Relaxed structures: In0.3125Ga0.6875As0.6875P0.3125/In0.4375Al0.3125Ga0.25P on GaAs(001)

Each layer is strained to the substrate's lattice, and an alloy is one quasirandom cell.

A superlattice of the two layers (Al9As18Ga21In18P30), relaxed in r2SCAN:
96
Lattice="7.9917 0 0 0 7.9917 0 0 0 34.2218" pbc="T T T"
Ga 4.018 4.015 0.737
Ga 7.956 4.024 0.724
In 7.96 7.945 0.708
In 4.015 7.96 0.689
As 1.993 3.958 2.111
As 5.983 4.022 2.219
As 2 0.059 2.273
As 5.977 7.969 2.354
Ga 1.998 2.045 3.633
Ga 5.985 2.019 3.671
Ga 5.942 5.974 3.721
In 2.036 5.959 3.759
As 0.012 2.003 5.072
As 3.976 2.006 5.09
P 4.11 5.989 5.193
As 7.87 5.992 5.181
Ga 7.975 0.019 6.544
Ga 4.056 4.023 6.49
Ga 7.931 3.973 6.506
Ga 4.009 7.961 6.527
P 5.993 3.908 7.84
As 1.995 4.089 7.817
P 5.994 0.095 7.872
P 1.991 7.88 7.855
Ga 5.992 2.024 9.236
In 1.998 1.97 9.294
Ga 1.948 6 9.326
In 6.031 5.976 9.302
As 4.117 2.074 10.754
As 7.87 2.076 10.769
P 0.086 5.917 10.793
As 3.903 5.932 10.786
Ga 4.014 3.984 12.236
Ga 7.978 4.03 12.229
In 4.033 0.027 12.309
In 7.961 7.962 12.275
As 2.011 3.894 13.621
As 5.981 4.03 13.709
As 1.993 0.118 13.854
As 6.003 7.974 13.96
Ga 5.989 2.066 15.223
In 2.064 5.938 15.22
Ga 2.009 2.071 15.253
Ga 5.937 5.938 15.268
As 7.985 2.126 16.642
As 4.011 2.028 16.698
As 7.911 5.881 16.651
P 4.089 5.975 16.728
Al 4.022 4.057 18.097
Al 4.026 7.936 18.069
In 7.98 7.985 18.135
Al 7.976 4.023 18.16
P 2.018 4.096 19.396
P 5.981 4.078 19.453
P 2.135 7.898 19.489
P 5.871 7.906 19.542
In 2.056 2.032 20.88
In 5.945 2.025 20.934
Al 2.032 5.966 20.851
Ga 5.952 5.962 20.896
P 0.02 5.991 22.13
P 0.019 1.991 22.345
P 3.968 5.884 22.258
P 3.984 2.104 22.491
In 0.032 4.054 23.772
Ga 3.977 4.058 23.786
In 0.032 7.923 23.772
In 3.97 7.927 23.781
P 5.894 4.107 25.154
P 2.11 4.01 25.251
P 5.998 7.881 25.259
P 2.001 7.985 25.359
Al 2.039 2.025 26.625
In 5.957 2.026 26.608
Ga 2.034 5.968 26.603
Ga 5.955 5.964 26.598
P 0 5.884 27.839
P 0.099 2.098 27.98
P 3.992 5.998 27.971
P 3.898 1.982 28.11
Al 0.02 4.047 29.302
Al 3.973 4.04 29.322
In 0.022 7.931 29.329
Al 3.973 7.934 29.379
P 1.99 4.12 30.632
P 5.997 4.101 30.577
P 5.907 7.881 30.745
P 2.087 7.877 30.806
In 2 2.062 32.115
In 5.984 2.054 32.061
Al 2.007 5.931 32.145
Ga 5.976 5.927 32.096
P 7.973 5.881 33.442
P 4.005 5.864 33.465
P 4.018 2.113 33.602
P 7.962 2.096 33.6
